Crystal record: LiLaS2 (R-3m)

This crystal was built from LiLaTe2 (R-3m; itself a constructed crystal) by replacing Te by S.

How was it computed?
Structure relaxed by HSE06 in the program VASP. Relaxed separately: r2SCAN (VASP) and the machine-learned potential SevenNet-l3i5.

Computing times, on virtual CPUs of a shared Intel Xeon server
Method | k-points | One run
HSE06 (VASP) | 5×5×5 | not given
r2SCAN (VASP) | 9×9×9 | not given
TASK (GPAW) | 9×9×9 | 12 min on 4 CPUs
PBE0-1/3 (VASP) | 5×5×5 | not given
SevenNet-l3i5 | n/a | under 1 s on 1 CPU
One run is the wall time to compute the 4-atom cell from scratch, at fixed geometry with those k-points, plus any analysis of its bands, orbitals and charges, which differs between methods. Semilocal runs correct the energies, forces and stresses of HSE06 (VASP) for a coarse k-mesh, and a single run's time leaves them out.

A machine-learned potential finds that this structure, once disturbed, distorts and gains at least 15 meV per atom. The formation energy's elemental references include the S8 molecule.

Where are the atoms?
data_LiLaS2
_symmetry_space_group_name_H-M 'R-3m'
_symmetry_Int_Tables_number 166
_cell_length_a 4.146
_cell_length_b 4.146
_cell_length_c 18.528
_cell_angle_alpha 90
_cell_angle_beta 90
_cell_angle_gamma 120
loop_
_atom_site_label
_atom_site_fract_x
_atom_site_fract_y
_atom_site_fract_z
Li1 0 0 0
S1 0 0 0.2524
La1 0 0 0.5

What is known of its stability?
At 0 K, PBEsol in the program GPAW finds no imaginary vibration at the zone centre, though SevenNet-l3i5 finds it unstable, with imaginary vibration in a supercell of 32 atoms (down to 49i cm⁻¹).

What does the calculation predict?
Property | HSE06 | r2SCAN | SevenNet-l3i5
Band gap (eV) | 3.01 | 2.57 | n/a
Formation energy (eV/atom) | −2.004 | −2.106 | −1.845
Volume per atom (Å³) | 22.98 | 23.11 | 23.26
Bulk modulus (GPa) | n/a | n/a | 40

In HSE06 the gap is indirect; the valence edge is mainly S p. PBE0-1/3 typically makes a semiconductor's gap 1.1 eV too wide. The hybrid PBE0-1/3 in the program VASP disagrees on the band gap, giving 4.26 eV. Local-orbital PBEsol+D3 in the program SIESTA disagrees on the band gap, giving 1.81 eV.